Relaxed point defects in W3MoS8 (P-6m2)

Each is one defect in a periodic cell, named by the atoms that it adds and removes. Nearby atoms may have rearranged, and its site needn't be the most stable one. Unless it was free, the lattice is the bulk crystal's, which may come from another functional.

F in place of one S atom (FMo19S151W57, charge -1), relaxed in r2SCAN+rVV10:
228
Lattice="11.0977 8.2379 0 -1.5854 13.7298 0 4.7562 -2.746 24.9542" pbc="T T T"
W 1.583 2.746 0.002
W -0.002 5.491 0.002
W 3.168 5.491 0.002
W 6.339 5.491 0.002
W 1.583 8.237 0.002
W 4.754 8.237 0.002
W 7.925 8.237 0.002
W 11.095 8.237 0.002
W -0.003 10.983 0.002
W 3.168 10.983 0.002
W 6.339 10.983 0.002
W 9.51 10.983 0.002
W 1.583 13.729 0.002
W 4.754 13.729 0.002
W 7.925 13.729 0.002
W 3.169 16.475 0.002
W 6.339 16.475 0.002
W 9.51 16.475 0.002
W 7.924 19.221 0.003
S 1.583 4.576 1.563
S 4.753 4.575 1.564
S -0.003 7.321 1.564
S 3.168 7.321 1.563
S 6.339 7.321 1.564
S 9.51 7.321 1.564
S 1.583 10.067 1.563
S 4.753 10.067 1.564
S 7.924 10.067 1.564
S 11.095 10.067 1.564
S -0.003 12.813 1.564
S 3.168 12.813 1.563
S 6.339 12.813 1.564
S 9.51 12.813 1.564
S 1.583 15.56 1.563
S 4.753 15.559 1.563
S 7.924 15.559 1.564
S 6.339 18.305 1.564
S 9.509 18.305 1.564
S 4.758 2.75 4.693
S 1.588 2.751 4.691
S 3.173 5.496 4.693
S 6.345 5.497 4.693
S 1.588 8.243 4.693
S 4.76 8.243 4.693
S 7.931 8.242 4.694
S 11.1 8.242 4.693
S 0.002 10.989 4.694
S 3.173 10.988 4.694
S 6.345 10.988 4.693
S 9.515 10.988 4.691
S 1.587 13.734 4.694
S 4.758 13.734 4.693
S 7.929 13.734 4.693
S 11.1 13.734 4.693
S 6.344 16.48 4.693
S 9.515 16.48 4.693
S 7.931 19.227 4.694
W 3.171 1.835 6.254
W 1.587 4.579 6.254
W 4.759 4.581 6.253
W 7.93 4.581 6.254
W 3.173 7.327 6.253
W 6.345 7.327 6.254
W 9.516 7.327 6.255
W 1.587 10.073 6.254
W 4.759 10.073 6.254
W 7.932 10.073 6.254
W 11.1 10.073 6.252
W 0.001 12.819 6.255
W 3.172 12.818 6.255
W 6.344 12.818 6.254
W 9.515 12.817 6.254
W 4.758 15.564 6.254
W 7.929 15.564 6.254
W 11.1 15.564 6.254
W 9.515 18.31 6.255
S 1.584 2.749 7.817
S 4.757 2.751 7.815
S 3.173 5.496 7.815
S 6.345 5.497 7.815
S 9.516 5.497 7.817
S 1.588 8.242 7.815
S 4.76 8.243 7.815
S 7.931 8.243 7.817
S 11.1 8.246 7.819
S 3.173 10.989 7.816
S 6.346 10.988 7.816
S 9.518 10.987 7.817
S 1.586 13.735 7.817
S 4.758 13.734 7.815
S 7.93 13.734 7.815
S 11.1 13.733 7.815
S 6.344 16.48 7.815
S 9.515 16.479 7.817
S 11.1 19.227 7.818
S 3.113 1.813 10.882
S 1.579 4.595 10.891
S 4.749 4.591 10.882
S 7.927 4.595 10.897
S 3.169 7.338 10.892
S 6.358 7.335 10.908
S 9.569 7.38 10.949
S 12.615 7.378 10.95
S 7.974 10.05 10.885
S 1.577 10.088 10.903
S 4.761 10.077 10.893
S 3.142 12.823 10.903
S 6.338 12.825 10.876
S 9.51 12.83 10.891
S 4.735 15.567 10.884
S 7.919 15.578 10.89
S 11.093 15.572 10.897
S 9.509 18.327 10.92
F 11.097 10.53 10.954
Mo 4.723 2.757 12.426
Mo 7.91 2.753 12.444
Mo 3.168 5.506 12.442
Mo 4.758 8.246 12.449
Mo 6.362 10.998 12.428
Mo 9.564 10.988 12.415
Mo 12.622 10.989 12.416
Mo 4.747 13.734 12.438
Mo 7.916 13.744 12.439
Mo 3.144 0.003 12.472
Mo 6.335 5.496 12.453
Mo 9.499 5.494 12.48
Mo 1.584 8.247 12.453
Mo 7.944 8.24 12.475
Mo 3.172 10.991 12.455
Mo 11.093 13.739 12.451
Mo 9.506 16.48 12.456
Mo 11.102 19.225 12.483
Mo 11.091 8.187 12.627
S 6.31 1.836 13.988
S 3.126 1.868 13.984
S 4.741 4.574 13.996
S 7.905 4.566 14.014
S 3.17 7.328 14.005
S 6.335 7.329 14.011
S 1.598 10.065 14.019
S 4.779 10.082 13.995
S 7.961 10.108 13.985
S 11.093 10.075 14.009
S 3.171 12.825 14.008
S 6.339 12.819 13.991
S 9.502 12.793 13.989
S 12.68 12.793 13.991
S 7.911 15.564 14.002
S 11.093 15.564 14.01
S 9.506 18.299 14.023
S 9.471 7.287 14.083
S 12.716 7.291 14.083
S 3.174 0.003 17.142
S 4.757 2.747 17.142
S 7.929 2.747 17.142
S 3.173 5.494 17.141
S 6.344 5.493 17.142
S 9.515 5.492 17.143
S 12.685 5.492 17.143
S 4.759 8.24 17.142
S 7.929 8.241 17.143
S 11.099 8.24 17.14
S 3.173 10.986 17.142
S 6.345 10.985 17.142
S 9.515 10.985 17.142
S 12.684 10.985 17.142
S 4.759 13.732 17.141
S 7.929 13.731 17.141
S 11.099 13.732 17.141
S 9.514 16.477 17.143
S 12.685 16.477 17.142
W 4.758 -0.914 18.704
W 3.172 1.832 18.705
W 6.343 1.831 18.704
W 4.758 4.577 18.704
W 7.929 4.577 18.704
W 11.1 4.577 18.706
W 3.173 7.324 18.704
W 6.343 7.324 18.704
W 9.514 7.323 18.703
W 12.685 7.324 18.703
W 4.758 10.07 18.704
W 7.929 10.07 18.705
W 11.099 10.07 18.704
W 6.344 12.815 18.704
W 9.514 12.815 18.703
W 12.684 12.815 18.703
W 7.929 15.561 18.704
W 11.099 15.561 18.704
W 12.685 18.308 18.704
S 6.344 0.002 20.265
S 4.758 2.748 20.265
S 7.929 2.747 20.265
S 3.172 5.493 20.264
S 6.343 5.493 20.265
S 9.514 5.493 20.266
S 12.686 5.494 20.265
S 4.758 8.24 20.265
S 7.929 8.239 20.265
S 11.1 8.239 20.264
S 14.27 8.24 20.265
S 3.173 10.986 20.265
S 6.344 10.986 20.265
S 9.515 10.986 20.266
S 12.685 10.986 20.266
S 7.93 13.731 20.265
S 11.1 13.73 20.265
S 9.514 16.476 20.266
S 12.685 16.477 20.265
S 4.753 -0.917 23.395
S 6.339 1.83 23.395
S 9.51 1.83 23.395
S 4.753 4.575 23.395
S 7.924 4.575 23.395
S 11.095 4.575 23.395
S 6.339 7.321 23.395
S 9.51 7.321 23.395
S 12.681 7.321 23.395
S 4.753 10.067 23.395
S 7.924 10.067 23.395
S 11.095 10.067 23.395
S 14.266 10.067 23.395
S 6.339 12.813 23.395
S 9.51 12.813 23.395
S 12.68 12.813 23.395
S 11.095 15.559 23.395
S 14.265 15.559 23.395
S 12.68 18.305 23.396

F in place of one S atom (FMo19S151W57, atomic moments summing to 0.9 μB), loosely relaxed in r2SCAN+rVV10:
228
Lattice="11.0977 8.2379 0 -1.5854 13.7298 0 4.7562 -2.746 24.9542" pbc="T T T"
W 1.584 2.746 0
W -0.002 5.492 0.001
W 3.169 5.492 0
W 6.34 5.491 0.001
W 1.583 8.238 0
W 4.754 8.238 0.001
W 7.925 8.237 0.001
W 11.096 8.238 0.001
W -0.002 10.984 0.001
W 3.169 10.983 0
W 6.34 10.983 0
W 9.511 10.983 0.001
W 1.584 13.73 0
W 4.754 13.729 0
W 7.925 13.729 0.001
W 3.169 16.475 0
W 6.34 16.475 0.001
W 9.51 16.475 0.001
W 7.925 19.221 0.001
S 1.583 4.575 1.562
S 4.753 4.574 1.562
S -0.003 7.321 1.562
S 3.168 7.321 1.562
S 6.339 7.321 1.563
S 9.509 7.321 1.563
S 1.582 10.067 1.562
S 4.753 10.067 1.562
S 7.924 10.066 1.562
S 11.095 10.067 1.562
S -0.003 12.813 1.562
S 3.168 12.813 1.562
S 6.338 12.812 1.562
S 9.51 12.812 1.563
S 1.582 15.559 1.562
S 4.753 15.558 1.562
S 7.924 15.558 1.562
S 6.339 18.304 1.562
S 9.509 18.304 1.562
S 4.758 2.75 4.685
S 1.587 2.75 4.683
S 3.172 5.496 4.685
S 6.344 5.496 4.685
S 1.587 8.242 4.686
S 4.759 8.242 4.685
S 7.93 8.241 4.686
S 11.1 8.241 4.684
S 0.002 10.988 4.686
S 3.173 10.988 4.685
S 6.344 10.987 4.685
S 9.514 10.988 4.684
S 1.587 13.734 4.686
S 4.758 13.734 4.685
S 7.929 13.734 4.685
S 11.099 13.734 4.685
S 6.344 16.48 4.686
S 9.514 16.48 4.686
S 7.93 19.226 4.686
W 3.17 1.833 6.247
W 1.586 4.578 6.247
W 4.757 4.579 6.246
W 7.928 4.58 6.247
W 3.171 7.325 6.247
W 6.343 7.325 6.247
W 9.514 7.325 6.248
W 1.586 10.071 6.247
W 4.757 10.071 6.247
W 7.929 10.071 6.247
W 11.098 10.07 6.244
W 0 12.818 6.248
W 3.171 12.817 6.247
W 6.342 12.817 6.246
W 9.513 12.816 6.247
W 4.756 15.563 6.246
W 7.928 15.563 6.247
W 11.099 15.563 6.247
W 9.514 18.309 6.248
S 1.584 2.749 7.809
S 4.757 2.75 7.807
S 3.172 5.495 7.807
S 6.344 5.496 7.808
S 9.515 5.496 7.81
S 1.587 8.242 7.809
S 4.758 8.242 7.808
S 7.93 8.242 7.81
S 11.1 8.246 7.811
S 3.173 10.988 7.809
S 6.344 10.988 7.808
S 9.518 10.986 7.809
S 1.586 13.734 7.809
S 4.757 13.734 7.807
S 7.929 13.733 7.808
S 11.099 13.733 7.808
S 6.343 16.48 7.808
S 9.514 16.479 7.809
S 11.1 19.226 7.81
S 3.122 1.821 10.906
S 1.573 4.569 10.91
S 4.749 4.577 10.901
S 7.922 4.576 10.908
S 3.168 7.32 10.905
S 6.352 7.324 10.916
S 9.544 7.346 10.945
S 12.636 7.347 10.945
S 1.577 10.065 10.912
S 4.754 10.065 10.905
S 7.959 10.058 10.907
S 3.145 12.813 10.913
S 6.332 12.813 10.898
S 9.511 12.806 10.908
S 11.091 15.549 10.912
S 4.737 15.556 10.9
S 7.917 15.559 10.904
S 9.507 18.306 10.922
F 11.096 10.355 11.125
Mo 4.731 2.744 12.45
Mo 6.35 10.983 12.45
Mo 3.147 0.005 12.475
Mo 7.91 2.739 12.459
Mo 3.162 5.49 12.457
Mo 6.336 5.486 12.464
Mo 9.497 5.481 12.482
Mo 1.583 8.229 12.465
Mo 4.755 8.234 12.462
Mo 7.938 8.244 12.476
Mo 3.166 10.978 12.465
Mo 9.529 10.99 12.459
Mo 12.653 10.99 12.461
Mo 4.744 13.726 12.456
Mo 7.92 13.728 12.455
Mo 11.092 13.72 12.473
Mo 9.503 16.466 12.467
Mo 11.099 19.212 12.482
Mo 11.09 8.155 12.594
S 6.318 1.825 14.011
S 3.142 1.852 14.015
S 4.745 4.569 14.014
S 7.908 4.557 14.026
S 3.169 7.315 14.019
S 6.338 7.32 14.02
S 11.09 10.048 14.013
S 1.59 10.052 14.027
S 4.763 10.068 14.013
S 7.941 10.092 14.013
S 3.162 12.813 14.018
S 6.333 12.81 14.01
S 9.495 12.795 14.02
S 12.684 12.794 14.023
S 7.911 15.551 14.017
S 11.09 15.552 14.025
S 9.505 18.287 14.028
S 9.472 7.278 14.08
S 12.708 7.279 14.08
S 3.173 0.003 17.148
S 4.758 2.747 17.147
S 7.929 2.747 17.147
S 3.173 5.494 17.147
S 6.344 5.493 17.147
S 9.515 5.492 17.149
S 12.685 5.492 17.149
S 4.758 8.24 17.147
S 7.929 8.24 17.149
S 11.1 8.239 17.147
S 3.173 10.986 17.147
S 6.344 10.986 17.147
S 9.514 10.985 17.148
S 12.685 10.985 17.147
S 4.758 13.731 17.147
S 7.929 13.731 17.147
S 11.1 13.732 17.147
S 9.514 16.477 17.147
S 12.685 16.477 17.147
W 4.757 -0.915 18.709
W 3.172 1.831 18.709
W 6.342 1.83 18.709
W 4.757 4.576 18.709
W 7.928 4.576 18.709
W 11.099 4.575 18.711
W 3.172 7.323 18.709
W 6.342 7.322 18.709
W 9.513 7.322 18.709
W 12.684 7.322 18.709
W 4.757 10.069 18.709
W 7.928 10.069 18.71
W 11.098 10.068 18.71
W 6.343 12.815 18.709
W 9.513 12.814 18.709
W 12.684 12.814 18.708
W 7.928 15.56 18.709
W 11.099 15.56 18.709
W 12.685 18.306 18.709
S 6.344 0.002 20.271
S 4.759 2.748 20.271
S 7.929 2.747 20.271
S 3.173 5.493 20.27
S 6.344 5.493 20.271
S 9.514 5.493 20.272
S 12.685 5.493 20.271
S 4.758 8.24 20.271
S 7.929 8.239 20.271
S 11.1 8.239 20.271
S 14.271 8.24 20.271
S 3.173 10.986 20.271
S 6.343 10.986 20.271
S 9.515 10.986 20.272
S 12.685 10.986 20.271
S 7.929 13.731 20.271
S 11.1 13.731 20.271
S 9.515 16.476 20.272
S 12.685 16.477 20.271
S 4.753 -0.917 23.393
S 6.339 1.829 23.393
S 9.509 1.829 23.393
S 4.753 4.575 23.393
S 7.924 4.575 23.393
S 11.095 4.574 23.393
S 6.338 7.321 23.393
S 9.509 7.32 23.393
S 12.68 7.32 23.393
S 4.753 10.067 23.393
S 7.924 10.066 23.392
S 11.095 10.066 23.393
S 14.266 10.066 23.393
S 6.339 12.813 23.392
S 9.509 12.812 23.392
S 12.68 12.812 23.393
S 11.095 15.558 23.393
S 14.265 15.559 23.393
S 12.68 18.304 23.393

F in place of one S atom (FMo9S71W27, atomic moments summing to 0.9 μB), relaxed in HSE06:
108
Lattice="9.5123 0 0 4.7562 8.2379 0 0 0 24.9542" pbc="T T T"
S 3.165 1.826 1.536
S 6.336 1.826 1.536
S 9.507 1.826 1.536
S 4.751 4.572 1.536
S 7.922 4.572 1.536
S 11.092 4.572 1.536
S 6.336 7.318 1.536
S 9.507 7.318 1.536
S 12.678 7.318 1.536
S 0.007 0.003 4.708
S 3.178 0.004 4.711
S 6.348 0.004 4.71
S 1.594 2.751 4.708
S 4.763 2.75 4.71
S 7.933 2.751 4.708
S 3.178 5.496 4.71
S 6.348 5.496 4.71
S 9.519 5.497 4.71
W 3.181 1.839 6.25
W 6.354 1.839 6.249
W 9.524 1.839 6.246
W 4.768 4.585 6.249
W 7.939 4.584 6.249
W 11.109 4.584 6.249
W 6.352 7.332 6.25
W 12.695 7.331 6.249
W 9.524 7.331 6.25
S 0.007 0.008 7.789
S 3.177 0.005 7.789
S 6.35 0.004 7.789
S 1.59 2.749 7.788
S 4.763 2.75 7.789
S 7.937 2.748 7.788
S 3.178 5.496 7.788
S 6.349 5.496 7.788
S 9.52 5.495 7.788
S 3.14 1.821 10.924
S 6.366 1.819 10.922
S 4.756 4.585 10.927
S 7.932 4.578 10.923
S 11.09 4.579 10.929
S 9.51 7.314 10.943
S 6.307 7.346 10.958
S 12.711 7.345 10.963
F 9.511 2.12 11.137
Mo 4.752 2.737 12.433
Mo 7.94 2.752 12.445
Mo 11.072 2.751 12.445
Mo 6.34 0 12.464
Mo 6.348 5.476 12.469
Mo 9.504 5.47 12.472
Mo 12.668 5.477 12.466
Mo 7.913 8.237 12.464
Mo 4.754 8.133 12.589
S 9.511 1.805 13.972
S 3.154 1.854 13.971
S 6.356 1.853 13.972
S 7.917 4.536 13.997
S 11.099 4.539 13.997
S 4.756 4.555 13.981
S 6.382 7.271 14.048
S 9.507 7.32 13.996
S 12.636 7.276 14.046
S 0.008 0.001 17.16
S 3.178 0.002 17.16
S 6.349 0.002 17.16
S 1.593 2.746 17.161
S 4.764 2.747 17.161
S 7.935 2.746 17.161
S 3.179 5.491 17.161
S 6.349 5.491 17.162
S 9.52 5.492 17.16
W 3.183 1.836 18.701
W 6.353 1.836 18.701
W 9.524 1.835 18.701
W 4.768 4.581 18.701
W 7.939 4.581 18.701
W 11.109 4.581 18.7
W 6.353 7.327 18.699
W 9.524 7.328 18.699
W 12.695 7.327 18.699
S 0.007 0 20.239
S 3.178 0 20.239
S 6.349 0 20.239
S 1.593 2.747 20.24
S 4.764 2.747 20.24
S 7.935 2.747 20.24
S 3.178 5.493 20.239
S 6.349 5.493 20.24
S 9.52 5.493 20.239
S 3.165 1.826 23.411
S 6.336 1.826 23.411
S 9.507 1.826 23.411
S 4.751 4.572 23.411
S 7.922 4.572 23.411
S 11.093 4.572 23.411
S 6.336 7.318 23.411
S 9.507 7.318 23.411
S 12.678 7.318 23.411
W 4.747 2.737 24.95
W 7.917 2.737 24.95
W 11.088 2.737 24.95
W 6.332 5.483 24.95
W 9.503 5.483 24.95
W 12.674 5.483 24.95
W 7.917 8.229 24.95
W 11.088 8.229 24.95
W 14.259 8.229 24.95

F in place of one S atom (FMo9S71W27, charge -1), loosely relaxed in HSE06:
108
Lattice="9.5123 0 0 4.7562 8.2379 0 0 0 24.9542" pbc="T T T"
W 4.747 2.739 0.003
W 7.918 2.739 0.003
W 11.089 2.739 0.003
W 6.333 5.485 0.003
W 9.504 5.485 0.003
W 12.675 5.485 0.003
W 7.918 8.231 0.003
W 11.089 8.231 0.003
W 14.26 8.231 0.003
S 3.166 1.828 1.543
S 6.337 1.828 1.543
S 9.508 1.828 1.543
S 4.752 4.574 1.543
S 7.922 4.574 1.543
S 11.093 4.574 1.543
S 6.337 7.32 1.543
S 9.508 7.32 1.543
S 12.679 7.32 1.543
S 0.004 0.006 4.726
S 3.175 0.006 4.728
S 6.345 0.006 4.727
S 1.59 2.753 4.725
S 4.76 2.752 4.727
S 7.93 2.753 4.726
S 3.175 5.498 4.727
S 6.345 5.498 4.727
S 9.516 5.499 4.728
W 3.178 1.841 6.266
W 6.35 1.841 6.266
W 9.52 1.842 6.263
W 4.764 4.587 6.266
W 7.935 4.586 6.266
W 11.106 4.586 6.266
W 6.349 7.334 6.266
W 9.521 7.334 6.267
W 12.692 7.333 6.266
S 3.172 0.007 7.808
S 6.348 0.007 7.808
S 9.516 0.01 7.809
S 4.76 2.752 7.807
S 7.933 2.751 7.808
S 11.099 2.751 7.807
S 3.175 5.499 7.807
S 6.345 5.499 7.807
S 9.516 5.498 7.807
S 3.133 1.817 10.902
S 6.369 1.813 10.9
S 4.755 4.608 10.915
S 7.926 4.613 10.909
S 11.096 4.627 10.912
S 9.508 7.334 10.936
F 9.507 2.31 10.977
S 6.273 7.385 10.974
S 12.736 7.386 10.966
Mo 4.748 2.753 12.406
Mo 7.961 2.763 12.401
Mo 11.043 2.772 12.396
Mo 6.343 5.49 12.467
Mo 9.503 5.494 12.458
Mo 12.669 5.492 12.461
Mo 7.912 8.233 12.461
Mo 11.094 8.233 12.46
Mo 4.749 8.151 12.636
S 3.141 1.872 13.935
S 6.359 1.871 13.937
S 9.512 1.833 13.95
S 7.921 4.537 13.973
S 11.09 4.542 13.975
S 4.754 4.556 13.967
S 6.394 7.278 14.047
S 9.506 7.331 13.997
S 12.623 7.279 14.047
S 0.003 0.003 17.149
S 3.175 0.004 17.151
S 6.344 0.004 17.151
S 1.588 2.748 17.152
S 4.759 2.747 17.151
S 7.93 2.747 17.152
S 3.174 5.493 17.151
S 6.344 5.492 17.151
S 9.515 5.494 17.151
W 3.178 1.837 18.694
W 6.348 1.837 18.694
W 9.52 1.837 18.693
W 4.763 4.582 18.693
W 7.934 4.582 18.692
W 11.104 4.582 18.692
W 6.349 7.329 18.691
W 9.52 7.329 18.692
W 12.691 7.329 18.691
S 0.003 0.001 20.23
S 3.174 0.001 20.231
S 6.345 0.001 20.231
S 1.588 2.748 20.232
S 4.759 2.748 20.233
S 7.931 2.748 20.232
S 3.173 5.495 20.231
S 6.345 5.495 20.231
S 9.515 5.494 20.231
S 3.166 1.828 23.417
S 6.337 1.828 23.417
S 9.508 1.828 23.417
S 4.752 4.574 23.417
S 7.923 4.574 23.417
S 11.093 4.574 23.417
S 6.337 7.32 23.417
S 9.508 7.32 23.417
S 12.679 7.32 23.417
